Relaxed surfaces of Pb3HgInBi (P-6)

Miller indices refer to the conventional cell with roughly a = 5.9 Å, c = 5.5 Å. A slab's termination, or an adsorbate's site, needn't be the most stable one. Unless it was free, the lattice is the bulk crystal's, which may come from another functional.

A (0001) slab (3 Bi, 3 Hg, 3 In and 9 Pb atoms), relaxed in LDA with the first 6 atoms held:
18
Lattice="5.8601 0 0 -2.93 5.075 0 0 0 28.2747" pbc="T T F"
Hg 0 0 12.756
Bi 2.93 1.692 12.756
In 0 3.383 12.756
Pb -0.961 1.681 15.519
Pb 1.954 3.402 15.519
Pb -0.994 5.066 15.519
Bi 2.93 1.692 7.24
In 0 3.383 7.209
Hg 0 0 7.25
Pb 1.95 0.006 9.963
Pb 4.88 1.686 9.963
Pb 1.96 3.383 9.963
Hg 0 0 18.277
In 0 3.383 18.289
Bi 2.93 1.692 18.365
Pb 1.944 0.003 20.929
Pb 4.886 1.682 20.929
Pb 1.96 3.39 20.929

A (11-20) slab (5 Bi, 5 Hg, 5 In and 15 Pb atoms), relaxed in LDA with the first 12 atoms held:
30
Lattice="5.5259 0 0 0 10.15 0 0 0 27.1738" pbc="T T F"
In 2.763 1.692 11.154
Hg 2.763 5.075 11.154
Bi 2.763 8.458 11.154
Pb 0 1.673 13.108
Pb 0 5.084 13.09
Pb 0 8.469 13.123
Hg 2.763 0 14.084
Bi 2.763 3.383 14.084
In 2.763 6.767 14.084
Pb 0 0.009 16.02
Pb 0 6.748 16.038
Pb 0 3.394 16.053
Pb 0 1.563 7.284
Pb 0 8.442 7.333
Pb 0 5.041 7.382
Hg 2.763 9.975 7.958
Bi 2.763 3.154 8.24
In 2.763 6.778 8.256
Pb 0 3.343 10.142
Pb 0 10.115 10.116
Pb 0 6.733 10.166
In 2.763 1.615 16.839
Hg 2.763 5.106 16.871
Bi 2.763 8.361 16.895
Pb 0 1.644 18.95
Pb 0 5.141 18.956
Pb 0 8.473 19.089
Bi 2.763 3.401 19.425
In 2.763 6.859 19.721
Hg 2.763 10.121 19.714

A (11-21) slab (5 Bi, 5 Hg, 5 In and 15 Pb atoms), relaxed in LDA with the first 6 atoms held:
30
Lattice="8.0546 0 0 1.6593 7.8818 0 0 0 25.2602" pbc="T T F"
In 7.818 1.987 12.407
Hg 5.687 4.614 12.407
Bi 3.555 7.241 12.407
Pb 3.081 2.511 12.824
Pb 6.883 7.739 12.84
Pb 8.991 5.13 12.853
In 1.661 3.529 7.339
Hg 7.624 6.29 7.301
Bi 3.639 0.922 7.526
Pb 7.134 1.482 7.618
Pb 5.218 4.235 7.619
Pb 2.813 6.62 7.589
Bi 7.731 4.035 9.801
Hg 1.706 1.482 9.886
In 5.584 6.69 9.871
Pb 5.115 2 10.168
Pb 3.066 4.658 10.193
Pb 8.991 7.281 10.207
In 3.688 5.145 14.938
Hg 9.565 7.817 14.865
Bi 5.835 2.422 15.035
Pb 3.125 0.443 15.506
Pb 1.071 3.078 15.544
Pb 6.919 5.654 15.525
Bi 1.743 6.004 17.336
In 5.853 0.39 17.608
Hg 3.676 3.112 17.681
Pb 6.764 3.387 17.979
Pb 4.924 6.271 18.042
Pb 1.273 1.123 18.097

A (10-10) slab (3 Bi, 3 Hg, 3 In and 9 Pb atoms), relaxed in LDA with the first 6 atoms held:
18
Lattice="5.5259 0 0 0 5.8601 0 0 0 28.021" pbc="T T F"
Pb 0 0.976 12.305
In 2.763 2.93 12.324
Bi 2.763 0 14.016
Pb 0 3.891 14.026
Pb 0 0.994 15.716
Hg 2.763 2.93 15.707
Pb 0 4.048 7.411
In 2.763 5.692 7.601
Pb 0 0.99 8.984
Bi 2.763 2.77 8.982
Pb 0 3.963 10.669
Hg 2.763 5.779 10.746
In 2.763 5.77 17.235
Pb 0 3.935 17.402
Pb 0 0.966 19.134
Bi 2.763 2.706 19.113
Hg 2.763 5.616 20.423
Pb 0 4.001 20.658

A (12-30) slab (6 Bi, 6 Hg, 6 In and 18 Pb atoms), relaxed in LDA with the first 14 atoms held:
36
Lattice="5.5259 0 0 0 15.5043 0 0 0 25.9717" pbc="T T F"
In 2.763 1.107 11.069
Pb 0 6.257 11.066
Hg 2.763 4.43 11.708
Pb 0 9.61 11.693
Bi 2.763 7.752 12.348
Pb 0 12.927 12.365
Pb 0 0.719 12.984
In 2.763 11.075 12.987
Pb 0 4.072 13.612
Hg 2.763 14.397 13.627
Bi 2.763 2.215 14.266
Pb 0 7.39 14.284
In 2.763 5.537 14.905
Pb 0 10.687 14.903
Pb 0 1.889 7.446
Pb 0 5.297 7.958
Hg 2.763 0.409 8.106
Bi 2.763 3.696 8.552
Pb 0 8.559 8.654
In 2.763 6.952 9.117
Pb 0 11.809 9.255
Hg 2.763 10.037 9.684
Pb 0 15.136 9.752
Pb 0 2.96 10.4
Bi 2.763 13.233 10.363
Hg 2.763 8.986 15.309
Pb 0 14.255 15.655
Bi 2.763 12.534 16.126
Pb 0 1.921 16.387
In 2.763 0.279 16.805
Pb 0 5.081 16.88
Pb 0 8.435 17.428
Hg 2.763 3.316 17.468
Bi 2.763 6.594 17.755
Pb 0 11.682 17.916
In 2.763 9.957 18.099

A (10-11) slab (8 Bi, 8 Hg, 8 In and 24 Pb atoms), relaxed in LDA with the first 22 atoms held:
48
Lattice="8.0546 0 0 3.791 10.9172 0 0 0 29.4112" pbc="T T F"
Hg 1.896 0.74 11.605
Hg 7.818 6.199 11.605
Pb 4.501 2.789 12.235
Pb 10.424 8.248 12.235
In 7.818 3.053 12.851
In 5.687 8.512 12.851
Pb 2.358 5.133 13.48
Pb 8.281 10.592 13.48
Bi 5.687 5.366 14.097
Bi 11.609 10.825 14.097
Pb 2.382 1.978 14.706
Pb 8.305 7.436 14.706
Hg 5.687 2.221 15.343
Hg 3.555 7.679 15.343
Pb 8.292 4.27 15.973
Pb 6.16 9.728 15.973
In 3.555 4.534 16.589
In 9.478 9.992 16.589
Pb 8.281 1.155 17.218
Pb 6.149 6.614 17.218
Bi 3.555 1.388 17.834
Bi 9.478 6.847 17.834
Pb 6.814 10.03 7.622
Hg 9.812 10.44 8.03
Hg 3.975 4.927 8.142
Pb 6.651 6.814 8.59
Pb 0.699 1.186 8.674
In 3.938 1.779 9.11
In 9.768 6.842 9.147
Pb 4.173 8.873 9.441
Pb 6.588 3.582 9.667
Bi 1.727 3.881 10.399
Bi 7.695 9.283 10.48
Pb 6.675 0.474 11.055
Pb 4.608 5.97 11.085
Pb 6.195 3.501 18.391
Pb 4.061 8.928 18.383
Hg 7.545 9.244 18.891
Hg 1.627 3.776 19.014
Pb 4.035 5.707 19.693
Pb 6.365 0.353 19.777
In 1.498 0.729 20.353
In 7.526 6.2 20.361
Pb 4.154 2.552 20.87
Pb 10.058 8.099 20.85
Bi 7.594 3.238 21.134
Bi 5.477 8.437 21.117
Pb 7.883 10.31 21.828

A (12-31) slab (6 Bi, 6 Hg, 6 In and 18 Pb atoms), relaxed in LDA with the first 14 atoms held:
36
Lattice="8.0546 0 0 2.6042 11.2595 0 0 0 25.0331" pbc="T T F"
Hg 2.368 5.383 10.555
Pb 7.118 5.996 10.854
Bi 8.291 2.826 11.159
Pb 4.962 3.419 11.447
In 6.159 0.269 11.763
Pb 2.842 0.858 12.081
Hg 6.632 8.972 12.367
Pb 3.327 9.584 12.666
Bi 4.5 6.415 12.971
Pb 9.226 7.008 13.259
In 2.368 3.858 13.575
Pb 7.105 4.447 13.894
Hg 8.291 1.301 14.179
Pb 4.986 1.914 14.478
Pb 9.151 10.139 7.553
Bi 2.373 6.801 7.887
Pb 7.201 7.373 7.943
In 8.324 4.2 8.201
Pb 5.065 4.829 8.443
Hg 6.218 1.833 8.604
Pb 2.865 2.397 9.081
Bi 6.609 10.52 9.371
Pb 3.311 11.124 9.667
In 4.563 7.964 9.917
Pb 9.224 8.537 10.291
Bi 8.633 10.053 14.508
Pb 5.402 10.432 15.207
In 6.504 7.256 15.535
Pb 3.354 7.802 15.796
Hg 4.501 4.837 16.165
Pb 9.185 5.438 16.318
Bi 2.323 2.29 16.385
Pb 7.003 2.983 16.832
In 2.677 10.966 16.821
Pb 5.077 0.332 17.338
Hg 8.619 8.491 17.311

A (21-30) slab (6 Bi, 6 Hg, 6 In and 18 Pb atoms), relaxed in LDA with the first 14 atoms held:
36
Lattice="5.5259 0 0 0 15.5043 0 0 0 25.9873" pbc="T T F"
Hg 2.763 0 11.085
Pb 0 10.342 11.066
Pb 0 6.995 11.729
In 2.763 12.182 11.724
Pb 0 3.705 12.377
Bi 2.763 8.86 12.363
Pb 0 0.374 12.984
Hg 2.763 5.537 13.003
In 2.763 2.215 13.642
Pb 0 12.533 13.647
Pb 0 9.242 14.295
Bi 2.763 14.397 14.282
Pb 0 5.912 14.903
Hg 2.763 11.075 14.921
Pb 0 14.818 7.475
Pb 0 11.379 7.976
In 2.763 0.825 8.233
Bi 2.763 13.016 8.533
Pb 0 8.126 8.663
Hg 2.763 9.793 8.975
Pb 0 4.849 9.247
Pb 0 1.498 9.845
In 2.763 6.761 9.794
Bi 2.763 3.467 10.337
Pb 0 13.639 10.417
In 2.763 7.538 15.295
Pb 0 2.333 15.687
Bi 2.763 3.954 16.289
Pb 0 14.662 16.424
Hg 2.763 0.871 16.873
Pb 0 11.459 16.858
In 2.763 13.266 17.332
Pb 0 8.074 17.489
Bi 2.763 9.801 17.644
Pb 0 4.865 17.94
Hg 2.763 6.533 18.208

A (21-31) slab (6 Bi, 6 Hg, 6 In and 18 Pb atoms), relaxed in LDA with the first 14 atoms held:
36
Lattice="8.0546 0 0 -2.6042 11.2595 0 0 0 25.0348" pbc="T T F"
Pb -1.171 8.524 10.556
Hg 5.687 5.383 10.854
Pb 0.936 5.988 11.169
In -0.236 2.826 11.458
Pb 3.081 3.432 11.743
Bi 1.896 0.269 12.062
Pb 5.224 0.853 12.369
Hg 1.423 8.972 12.666
Pb 4.727 9.577 12.981
In 3.555 6.415 13.27
Pb -1.182 7.021 13.555
Bi 5.687 3.858 13.874
Pb 0.96 4.442 14.181
Hg -0.236 1.301 14.478
Hg 3.94 9.115 7.535
Pb -1.066 10.027 7.715
In 5.827 6.762 8.055
Pb 1.126 7.618 8.094
Bi -0.063 4.467 8.58
Pb 3.129 4.911 8.749
Hg 2.031 1.762 8.983
Pb 5.311 2.518 9.366
In 1.533 10.622 9.539
Pb 4.818 11.238 9.826
Bi 3.479 7.93 10.476
Pb 3.038 1.973 14.715
In -0.727 9.935 15.079
Pb 2.507 10.502 15.38
Bi 1.501 7.335 15.565
Pb 4.713 7.997 15.973
Hg 3.554 4.942 16.531
Pb 6.748 5.411 16.523
In 5.591 2.454 16.883
Bi 7.778 0.06 17.12
Pb 1.099 3.11 17.16
Pb 2.974 0.531 17.498

A (20-21) slab (5 Bi, 5 Hg, 5 In and 15 Pb atoms), relaxed in LDA with the first 12 atoms held:
30
Lattice="5.8601 0 0 2.93 12.1613 0 0 0 25.615" pbc="T T F"
Pb 1.936 5.018 10.697
In 2.93 1.805 11.073
Pb 4.899 10.745 11.467
Hg 5.86 7.533 11.842
Pb 4.884 4.324 12.209
Bi 5.86 1.099 12.611
Pb 7.797 10.04 13.003
In 2.93 6.827 13.379
Pb 1.969 3.606 13.773
Hg 2.93 0.393 14.148
Pb 4.884 9.345 14.515
Bi 5.86 6.121 14.917
Hg 3.25 9.559 7.566
Pb 2.013 6.578 7.753
Bi 2.181 3.184 8.214
Pb 4.871 12.112 8.465
In 5.976 8.838 8.839
Pb 4.929 5.478 9.015
Hg 5.286 2.358 9.132
Pb 7.818 11.501 9.823
Bi 3.117 8.061 10.416
Pb 4.844 2.874 15.189
In 8.67 11.826 15.653
Pb 7.722 8.694 16.155
Hg 2.574 5.614 16.781
Pb 2.043 2.583 16.978
Bi 5.618 11.392 16.988
Pb 4.741 7.931 17.425
In 5.258 4.76 17.834
Pb 4.932 1.504 18.034

A (30-32) slab (8 Bi, 8 Hg, 8 In and 24 Pb atoms), relaxed in LDA with the first 24 atoms held:
48
Lattice="5.8601 0 0 0 19.4381 0 0 0 24.5841" pbc="T T F"
Bi 2.93 3.24 10.132
Pb 1.954 6.489 10.115
Hg 2.93 9.719 10.132
Pb 1.969 12.953 10.14
In 2.93 16.198 10.132
Pb 1.936 19.434 10.139
Hg 0 2.356 11.574
Pb 4.899 5.591 11.583
In 0 8.836 11.574
Pb 4.866 12.071 11.582
Bi 0 15.315 11.574
Pb 4.884 18.565 11.558
In 2.93 1.473 13.017
Pb 1.936 4.708 13.025
Bi 2.93 7.952 13.017
Pb 1.954 11.202 13.001
Hg 2.93 14.432 13.017
Pb 1.969 17.666 13.026
Pb 4.884 3.839 14.444
Bi 0 0.59 14.46
Hg 0 7.069 14.46
Pb 4.899 10.303 14.469
In 0 13.548 14.46
Pb 4.866 16.784 14.467
Hg 2.836 5.068 7.313
Pb 1.837 2.061 7.418
Pb 2.054 14.675 7.399
Pb 2.059 8.276 7.45
In 2.968 11.365 7.477
Bi 2.483 17.838 7.529
Hg 5.506 17.061 8.361
Pb 4.845 0.797 8.617
In 5.658 4.116 8.584
Pb 4.992 7.313 8.602
Pb 4.982 13.906 8.608
Bi 5.847 10.615 8.745
Bi 2.923 12.724 15.797
Pb 1.891 2.918 15.958
In 2.621 6.234 16.041
Pb 2.065 9.476 16.028
Pb 2.08 15.992 16.011
Hg 2.758 19.079 16.255
Bi 5.483 5.37 17.071
Pb 5.011 14.923 17.145
Pb 4.715 1.865 17.171
Pb 5.035 8.545 17.155
Hg 0.054 11.819 17.201
In 5.766 18.302 17.195

A (11-22) slab (6 Bi, 6 Hg, 6 In and 18 Pb atoms), relaxed in LDA with the first 12 atoms held:
36
Lattice="8.0546 0 0 0 10.15 0 0 0 25.1925" pbc="T T F"
Pb 4.501 1.673 11.263
Pb 4.514 5.084 11.25
Pb 4.49 8.469 11.273
In 7.818 1.692 11.932
Hg 7.818 5.075 11.932
Bi 7.818 8.458 11.932
Pb 2.382 0.009 13.261
Pb 2.358 3.394 13.283
Pb 2.369 6.748 13.273
Hg 5.687 0 13.942
Bi 5.687 3.383 13.942
In 5.687 6.767 13.942
Pb 0.669 8.387 7.276
Pb 0.853 1.625 7.369
Pb 0.922 5.028 7.373
In 3.866 1.867 8.023
Hg 3.935 5.131 7.954
Bi 3.652 8.708 8.191
Pb 6.521 3.371 9.001
Pb 6.468 6.766 9.017
Pb 6.623 10.143 9.11
Hg 1.709 0.081 10.032
Bi 1.734 3.415 9.98
In 1.744 6.797 9.967
Pb 0.213 5.077 15.299
Pb 0.19 8.41 15.295
Pb 0.218 1.71 15.373
In 3.507 1.761 16.044
Bi 3.636 7.864 16.087
Hg 3.723 4.837 16.151
Pb 5.936 10.098 16.974
Pb 6.214 3.363 17.354
Pb 6.347 6.716 17.401
Hg 1.589 10.019 17.703
Bi 1.461 3.613 17.797
In 1.449 6.747 17.999
